Relaxed structures: amorphous Zr54Hf27Ti19 oxide

A learned potential made each cell by melting and quenching, and DFT then relaxed it at 0 K.

A cell of the glass, with its volume free (Hf9O66Ti6Zr18), relaxed in r2SCAN+rVV10:
99
Lattice="10.6497 0 0 0 10.6497 0 0 0 10.6497" pbc="T T T"
Ti 4.782 0.399 0.025
O 8.737 3.99 0.111
O 6.862 8.423 0.362
O 1.743 2.534 0.5
Hf 8.94 8.652 0.526
O 7.585 1.964 0.674
Ti 3.498 3.215 0.889
O 9.248 6.534 0.947
O 6.699 5.474 1.097
O 0.763 4.916 1.161
O 3.257 0.133 1.326
O 5.316 2.88 1.284
O 3.537 5.048 1.287
Hf 1.972 9.17 1.315
O 10.256 1.578 1.394
O 10.634 9.224 1.485
O 5.814 0.143 1.627
O 4.846 7.505 1.819
O 2.066 7.209 1.861
Zr 0.796 2.981 2.294
O 8.273 9.451 2.349
Zr 6.777 1.751 2.508
Hf 6.176 8.938 2.521
O 2.844 2.667 2.628
Zr 8.086 5.593 2.605
Zr 9.972 0.079 2.894
Hf 3.93 6.115 3.068
Zr 0.627 6.271 3.068
O 1.536 10.232 3.208
Zr 3.539 0.727 3.331
O 10.064 4.378 3.264
O 7.057 7.144 3.29
O 8.422 1.314 3.506
O 7.461 3.773 3.527
O 9.446 6.88 3.637
O 4.441 9.606 3.654
O 5.018 4.724 3.781
O 0.199 1.851 3.862
O 5.234 1.857 3.896
O 2.178 5.424 4.01
O 6.757 9.486 4.433
O 1.151 7.707 4.617
O 9.844 9.705 4.691
Zr 9.232 2.916 4.762
O 4.167 7.188 4.753
Hf 8.351 8.224 4.758
Hf 5.942 3.558 5.053
O 2.622 0.764 5.216
Zr 1.275 9.601 5.256
Hf 5.135 8.846 5.626
O 7.502 2.282 5.764
Zr 2.525 6.596 5.917
O 6.734 7.531 5.984
O 8.793 4.616 6.139
O 2.994 8.91 6.177
O 10.475 2.705 6.361
O 5.172 0.155 6.478
O 9.148 7.381 6.461
O 5.006 2.548 6.611
O 6.132 4.823 6.649
Ti 3.606 1.173 6.699
O 0.691 5.515 6.735
O 3.646 5.361 6.9
Zr 7.554 6.118 7.197
O 0.354 9.362 7.157
Ti 10.229 4.204 7.305
Zr 6.788 1.395 7.454
O 2.793 2.766 7.478
O 7.65 9.976 7.532
O 4.977 8.562 7.714
O 1.988 7.358 7.754
Zr 10.63 7.248 7.884
Zr 4.463 4.051 8.027
O 2.867 0.314 8.163
O 8.665 1.571 8.306
Zr 9.588 10.286 8.327
Zr 3.048 8.896 8.506
O 9.257 5.62 8.555
O 6.442 3.03 8.687
O 6.724 7.023 8.911
Hf 6.444 9.119 8.926
O 0.317 0.877 9.241
Zr 1.867 2.144 9.157
O 0.065 3.514 9.168
O 9.423 8.352 9.171
O 6.072 0.477 9.325
O 2.785 4.263 9.635
O 5.265 4.947 9.724
O 0.753 6.391 9.745
O 3.565 6.977 9.923
O 3.899 1.967 10.018
O 1.782 9.14 10.044
O 4.57 9.322 10.089
Zr 9.378 1.963 10.217
O 8.824 10.474 10.284
Ti 10.053 5.264 10.399
Ti 2.353 5.795 10.537
Zr 6.664 3.695 10.568
Hf 5.51 6.744 10.638

A cell of the glass, with its volume free (Hf9O68Ti7Zr18), relaxed in r2SCAN+rVV10:
102
Lattice="10.6304 0 0 0 10.6304 0 0 0 10.6304" pbc="T T T"
Ti 8.962 9.66 0.018
Ti 1.64 0.595 0.09
O 3.802 1.242 0.176
O 2.807 7.15 0.196
O 2.564 9.691 0.521
O 0.197 4.366 0.636
Zr 6.761 4.759 0.599
O 6.328 0.895 1.046
Ti 9.482 3.036 0.972
O 7.036 6.661 1.148
O 7.374 9.177 1.113
Zr 4.549 10.256 1.318
O 4.612 4.924 1.409
O 4.953 8.219 1.383
Hf 4.361 2.839 1.572
O 1.548 1.323 1.717
O 8.645 4.684 1.786
Zr 10.461 6.162 1.753
O 9.41 10.315 1.793
O 6.377 3.308 2.042
O 0.899 8.078 2.012
O 1.909 5.716 2.178
Zr 3.009 7.613 2.407
O 8.988 2.196 2.496
Hf 7.689 0.508 2.823
O 8.98 7.552 2.813
Zr 6.709 7.84 2.762
O 4.368 1.257 2.89
O 3.337 9.515 3.075
Zr 10.303 9.154 3.226
O 2.96 3.349 3.325
O 6.026 9.887 3.272
Hf 1.51 1.709 3.633
Zr 7.686 3.681 3.566
O 4.804 7.063 3.551
O 10.46 5.702 3.729
O 7.137 5.812 3.743
Hf 1.75 5.099 4.083
O 8.678 10.155 4.229
O 0.466 0.138 4.263
O 7.434 1.836 4.389
O 0.586 3.289 4.38
O 5.7 3.85 4.394
O 2.19 7.145 4.415
Ti 5.392 5.703 4.602
Zr 4.437 10.34 4.626
Hf 8.915 6.568 4.81
O 7.41 8.021 4.798
O 2.836 1.189 5.075
Zr 4.074 2.895 5.119
O 10.336 8.065 5.11
O 8.769 4.479 5.258
O 3.601 4.978 5.251
O 5.326 1.396 5.685
Zr 9.586 0.216 5.953
O 2.966 9.52 5.987
O 1.069 5.186 6.168
O 5.834 6.34 6.172
O 5.49 9.329 6.163
Zr 10.224 3.588 6.328
Zr 1.479 8.097 6.271
O 0.486 1.791 6.553
Ti 6.835 2.07 6.627
Ti 7.103 8.411 6.552
O 8.682 1.985 6.676
O 0.483 9.892 6.841
O 8.416 6.797 6.92
O 8.147 9.804 6.915
O 3.128 3.001 7.033
O 6.503 3.758 6.957
Zr 2.046 0.576 7.089
Hf 2.836 5.235 7.201
O 3.262 7.169 7.294
O 3.972 0.536 7.851
Zr 4.312 9.092 7.899
Zr 6.242 5.559 8.001
O 0.523 7.446 8.041
O 6.108 7.797 8.167
O 10.195 4.341 8.26
O 6.18 1.58 8.375
O 4.406 4.617 8.425
O 2.336 9.325 8.464
Zr 9.473 6.48 8.698
Zr 4.102 2.298 8.903
O 1.932 1.634 9.02
O 1.957 5.243 9.014
O 7.78 5.395 9.311
Zr 0.972 3.508 9.607
O 8.38 8.2 9.565
O 8.252 0.396 9.797
O 5.092 9.516 9.811
O 5.474 6.157 9.924
Hf 1.389 8.254 9.897
Ti 6.93 1.632 10.093
O 0.219 9.892 10.232
O 5.496 3.118 10.291
Hf 3.626 5.41 10.348
Hf 6.389 8.015 10.282
O 10.543 1.982 10.513
O 8.041 3.056 10.464
O 10.446 6.965 10.468
O 2.896 3.499 10.592

A cell of the glass, with its volume free (Hf9O66Ti6Zr18), relaxed in r2SCAN+rVV10:
99
Lattice="10.7932 0 0 0 10.7932 0 0 0 10.7932" pbc="T T T"
Hf 0.916 6.246 0.187
O 5.725 6.425 0.163
Zr 6.073 10.772 0.244
O 2.689 6.991 0.532
Zr 9.125 9.226 0.618
O 4.076 0.526 0.812
Zr 7.616 6.026 0.81
O 1.844 1.754 0.904
O 10.674 7.821 1.132
Zr 0.523 3.224 1.394
O 7.728 10.641 1.413
Zr 3.66 2.521 1.553
O 7.726 8.006 1.606
O 5.055 9.051 1.551
O 1.958 9.752 1.677
O 0.427 5.197 1.852
O 8.601 4.947 2.145
O 9.956 10.063 2.463
O 10.05 2.374 2.67
O 2.193 3.366 2.755
O 4.875 3.658 2.775
O 6.463 6.172 2.795
Zr 3.68 10.141 2.758
O 7.006 1.823 2.855
Zr 8.834 0.92 2.996
Hf 6.267 8.129 3.023
Zr 0.562 8.673 2.969
O 4.192 1.237 3.24
Zr 9.942 5.524 3.434
O 4.288 7.203 3.498
O 9.582 7.476 3.608
O 1.25 6.81 3.686
Ti 5.708 2.291 3.919
Hf 5.086 5.286 3.95
O 2.409 9.085 4.053
O 5.157 9.624 4.128
Ti 2.742 7.231 4.528
O 0.348 4.303 4.633
O 1.441 1.229 4.71
O 7.352 8.718 4.728
Hf 2.072 3.14 4.78
O 6.366 3.841 4.789
O 9.184 0.634 4.963
O 3.255 5.362 5.076
O 10.759 8.995 5.185
O 8.711 5.717 5.266
O 6.307 1.092 5.395
O 4.008 2.733 5.426
Zr 9.002 7.791 5.549
O 5.73 6.121 5.704
Ti 6.045 9.927 5.731
Zr 0.328 0.089 5.831
O 8.754 3.246 5.985
Zr 10.365 4.325 6.536
Zr 7.128 4.812 6.455
O 2.718 7.645 6.465
O 4.38 0.035 6.726
Hf 8.103 1.503 6.667
O 1.329 3.139 6.685
O 10.661 6.453 6.725
Ti 4.766 1.865 6.8
O 5.558 8.701 7.017
O 7.509 10.317 6.996
Zr 4.108 6.002 7.154
O 10.022 0.839 7.325
O 6.393 2.681 7.337
O 7.841 7.243 7.317
O 1.583 9.774 7.256
Ti 0.742 8.07 7.38
O 9.821 8.666 7.596
Hf 3.592 9.217 7.697
O 8.625 4.903 7.957
O 2.772 4.967 8.046
O 5.679 5.003 8.017
O 3.904 2.441 8.268
Hf 7.325 8.926 8.432
O 10.709 3.85 8.527
O 8.47 2.234 8.642
Hf 9.428 6.657 8.613
O 4.074 7.406 8.636
Zr 1.935 3.31 8.754
O 0.659 7.246 9.058
O 1.285 1.288 9.19
Zr 10.008 0.925 9.343
Zr 5.648 3.42 9.419
Ti 9.02 3.744 9.583
O 3.161 9.6 9.6
O 5.819 9.26 9.723
O 8.371 10.304 9.671
O 8.324 7.742 9.913
O 6.153 1.567 9.995
O 7.339 4.241 10.342
O 9.601 5.56 10.356
O 1.443 4.285 10.521
Zr 4.359 7.745 10.625
O 0.015 10.267 10.575
Hf 1.985 0.001 10.696
O 9.915 2.518 10.712
O 4.18 3.535 10.719

A cell of the glass, with its volume free (Hf9O66Ti6Zr18), relaxed in r2SCAN+rVV10:
99
Lattice="10.6502 0 0 0 10.6502 0 0 0 10.6502" pbc="T T T"
Hf 0.473 6.779 0.016
O 9.586 8.394 0.12
Ti 1.082 1.563 0.252
O 9.294 5.936 0.332
O 3.044 2.666 0.533
O 7.64 3.197 0.939
O 2.543 0.405 0.954
Hf 3.036 4.625 1.027
O 4.149 8.981 1.01
O 7.159 8.485 1.21
O 6.633 5.969 1.492
O 1.509 7.625 1.462
O 8.305 0.472 1.601
O 5.755 1.074 1.723
Zr 9.03 9.221 1.854
O 3.877 6.117 2.043
Zr 3.845 1.618 2.093
O 5.142 3.651 2.09
Zr 5.348 7.689 2.101
Ti 6.926 4.387 2.193
O 1.343 5.042 2.197
Zr 2.16 9.482 2.159
O 0.689 2.203 2.282
O 0.132 10.132 2.531
O 3.03 3.352 3.068
O 8.458 4.998 3.225
O 9.283 7.728 3.268
O 3.592 8.258 3.327
O 5.779 9.367 3.303
O 3.11 0.228 3.378
Zr 6.785 0.427 3.355
Hf 9.918 1.235 3.427
Zr 2.158 6.663 3.377
O 8.031 2.12 3.644
Ti 1.137 3.641 3.627
Ti 4.631 4.17 3.914
O 8.579 10.162 3.927
O 1.211 8.361 3.975
O 6.37 6.859 4.13
O 6.451 4.124 4.167
Ti 8.197 6.609 4.242
O 10.117 3.142 4.364
O 1.283 5.313 4.649
O 3.814 5.717 4.591
O 5.358 0.97 4.705
Ti 8.353 3.659 4.75
Zr 4.131 9.722 4.783
Zr 10.219 9.13 4.928
O 0.087 0.491 5.105
O 1.816 2.874 5.296
O 4.349 3.403 5.506
O 8.835 5.364 5.648
O 8.595 7.844 5.733
Hf 5.12 6.969 5.844
O 3.379 7.98 5.861
O 5.721 8.95 5.934
O 2.593 10.332 5.999
Hf 2.614 4.696 6.145
O 7.709 2.781 6.269
O 0.395 7.953 6.45
Zr 5.616 2.028 6.531
Zr 1.764 1.384 6.83
O 6.841 0.454 7.132
Hf 9.855 6.407 7.079
O 9.187 10.032 7.123
O 4.058 5.773 7.189
Zr 7.355 8.947 7.174
O 1.066 5.426 7.258
O 6.419 6.878 7.336
Zr 2.146 8.722 7.33
O 3.931 1.319 7.427
O 10.565 2.303 7.477
Zr 8.665 1.424 7.606
O 2.602 3.435 7.716
O 1.033 10.342 7.927
O 5.444 3.424 8.072
O 8.87 7.642 8.425
O 9.702 4.876 8.475
O 3.678 8.904 8.573
Hf 0.823 3.828 8.668
Zr 5.378 5.528 8.748
Zr 10.132 9.535 8.995
O 7.85 2.594 9.104
O 0.919 7.897 9.074
O 1.865 1.855 9.207
Zr 3.954 2.483 9.173
O 6.865 9.018 9.155
O 8.601 0.305 9.439
O 7.251 5.378 9.476
O 5.332 0.896 9.842
Zr 4.969 9.332 9.879
O 4.183 4.504 9.997
Hf 8.745 4.156 10.113
O 5.473 7.188 10.111
O 1.6 5.164 10.182
Hf 7.642 7.263 10.219
O 10.484 3.041 10.361
O 0.226 0.1 10.532
Zr 7.248 1.31 10.638

A cell of the glass, with its volume free (Hf9O68Ti7Zr18), relaxed in r2SCAN+rVV10:
102
Lattice="10.7688 0 0 0 10.7688 0 0 0 10.7688" pbc="T T T"
O 1.105 3.555 0.006
O 5.74 8.978 0.034
O 6.718 1.676 0.229
O 5.471 4.003 0.448
Zr 7.837 8.741 0.544
Zr 4.722 2.033 0.635
O 0.049 0.215 0.715
O 8.492 6.664 0.701
Zr 1.464 1.566 0.842
O 3.333 5.386 0.798
O 3.236 0.231 1.008
Zr 7.112 5.111 1.045
O 10.463 4.99 1.345
O 3.622 8.483 1.428
O 8.094 10.542 1.535
O 8.285 3.221 1.606
Zr 10.538 7.134 1.737
Hf 1.761 4.484 1.783
O 2.973 2.756 1.884
Ti 3.867 6.704 1.939
O 5.753 6.548 1.974
O 0.848 8.852 2.163
Hf 7.467 1.505 2.278
O 0.439 2.775 2.338
O 9.123 8.491 2.28
O 1.722 6.438 2.439
O 5.466 1.464 2.547
Zr 10.105 10.27 2.547
Hf 2.649 9.626 2.762
O 1.473 0.539 2.867
Hf 9.596 3.956 2.931
O 7.433 4.904 3.11
O 9.232 1.279 3.403
O 9.98 5.984 3.43
O 3.924 5.904 3.564
Zr 1.921 2.213 3.934
O 1.589 4.27 3.864
Zr 5.972 6.049 4.069
O 4.017 10.406 4.058
O 2.672 8.218 4.269
O 7.043 1.974 4.525
O 7.69 7.162 4.62
O 10.581 10.06 4.603
Zr 1.894 6.226 4.694
Zr 5.172 1.085 4.797
O 3.736 2.527 4.769
O 9.36 3.96 4.912
O 5.323 7.804 5.028
O 0.31 7.574 5.145
O 7.85 10.207 5.237
O 0.495 1.912 5.269
Hf 9.471 6.365 5.35
O 5.786 4.455 5.415
Hf 9.385 0.671 5.477
Hf 7.575 3.45 5.838
Zr 7.038 8.557 5.939
Zr 3.752 8.927 5.897
O 3.191 5.438 5.961
O 0.398 5.351 6.116
O 5.441 10.168 6.24
O 2.335 10.309 6.207
Hf 0.708 9.196 6.284
Zr 0.075 3.448 6.537
Zr 4.073 3.848 6.519
O 8.138 5.301 6.571
O 9.052 2.271 6.733
O 4.968 1.812 6.845
O 8.942 8.026 6.763
O 2.385 7.781 6.992
O 2.143 3.102 7.172
O 10.321 10.638 7.222
O 6.278 7.181 7.529
O 7.041 3.321 7.817
Ti 5.258 0.359 7.985
O 5.011 4.735 8.181
Zr 7.134 5.292 8.341
O 0.328 8.492 8.278
O 6.951 0.512 8.353
O 4.6 9.279 8.432
O 0.005 3.744 8.547
Ti 9.264 7.965 8.602
O 9.16 6.191 8.748
Ti 1.956 3.257 9.026
O 2.421 5.181 8.991
Hf 2.012 7.296 8.962
Ti 5.661 7.875 9.141
O 7.551 8.417 9.243
Zr 7.824 2.084 9.324
Zr 0.102 10.562 9.339
O 9.503 1.229 9.492
O 1.523 1.327 9.526
O 3.943 7.072 9.612
O 4.549 0.637 9.75
O 2.257 9.197 9.841
O 3.603 3.112 9.859
Ti 4.291 5.055 9.855
O 8.173 4.214 9.994
O 6.156 6.116 10.026
Zr 10.193 4.936 10.067
O 9.601 9.091 10.223
O 0.538 6.673 10.381
Ti 3.896 9.713 10.487

A cell of the glass, with its volume free (Hf9O66Ti6Zr18), relaxed in r2SCAN+rVV10:
99
Lattice="10.652 0 0 0 10.652 0 0 0 10.652" pbc="T T T"
O 5.281 5.7 0.022
O 8.048 2.101 0.242
O 4.509 2.512 0.214
O 2.188 10.491 0.226
O 10.387 0.483 0.396
O 2.749 5.248 0.747
O 10.019 5.452 0.834
Zr 6.25 1.472 0.939
O 0.013 7.958 1.009
O 6.751 10.02 0.986
Hf 8.786 7.114 1.235
O 1.859 2.542 1.44
Zr 8.52 3.8 1.447
Zr 4.515 4.222 1.399
O 2.975 7.589 1.465
Hf 0.675 9.817 1.541
O 6.414 3.442 1.743
Zr 1.153 6.216 1.787
O 7.846 5.621 2.367
O 5.014 0.707 2.461
O 9.73 2.723 2.578
O 7.551 1.151 2.773
O 7.915 8.118 2.829
O 9.652 9.816 2.772
O 4.938 5.647 2.924
O 0.879 0.739 3.043
O 3.501 3.492 3.033
O 0.685 4.677 3.064
O 1.784 9.089 3.145
Zr 6.7 9.969 3.102
O 5.46 8.349 3.155
Zr 1.421 2.81 3.361
O 10.416 7.012 3.425
Zr 3.517 7.965 3.46
Zr 9.42 1.011 3.608
Zr 6.603 6.589 3.724
O 2.365 6.311 3.753
Ti 4.636 1.68 3.958
O 2.913 1.413 4.364
Hf 9.413 8.49 4.422
Ti 1.809 10.436 4.491
Hf 3.846 4.876 4.581
O 5.2 3.228 4.772
O 8.078 10.201 4.799
Zr 0.591 5.744 4.921
O 3.425 9.484 4.889
O 5.573 0.363 4.982
O 10.615 2.149 4.951
O 4.506 6.883 5.13
O 0.158 9.853 5.237
O 2.036 4.119 5.268
O 7.693 7.65 5.263
O 6.734 5.302 5.352
O 9.458 4.835 5.507
O 7.597 2.31 5.847
O 10.149 7.314 6.049
O 2.084 0.361 6.398
Hf 9.494 2.933 6.412
Zr 7.322 0.342 6.606
Zr 6.159 3.632 6.575
O 4.256 4.757 6.617
Hf 8.297 6.229 6.568
O 1.818 6.323 6.63
Hf 4.189 10.447 6.594
O 9.361 0.722 6.817
Ti 0.458 0.024 7.123
O 5.379 1.652 7.179
Zr 4.515 6.959 7.167
O 5.935 9.604 7.325
O 0.359 3.806 7.415
O 3.464 8.671 7.415
O 7.745 4.572 7.595
Zr 2.309 4.446 7.661
O 6.386 6.687 7.977
Zr 0.653 7.166 8.064
O 0.856 9.21 8.166
O 8.938 2.712 8.378
O 9.432 6.463 8.35
O 3.562 0.446 8.511
O 0.512 1.085 8.614
O 5.634 3.706 8.698
O 3.623 5.96 8.671
O 8.015 10.371 8.743
O 2.826 2.894 8.893
Ti 4.629 1.986 8.989
O 1.062 5.397 9.062
Zr 9.845 4.476 9.171
Ti 6.489 5.246 9.272
Hf 2.8 9.392 9.305
Hf 9.234 1.159 9.551
O 5.799 0.728 9.706
O 2.007 7.594 9.738
Zr 6.531 9.288 9.734
O 4.549 8.458 9.915
O 7.957 4.804 10.23
Zr 1.559 1.868 10.344
O 10.5 3.019 10.37
O 7.653 7.766 10.428
Ti 3.569 6.738 10.489
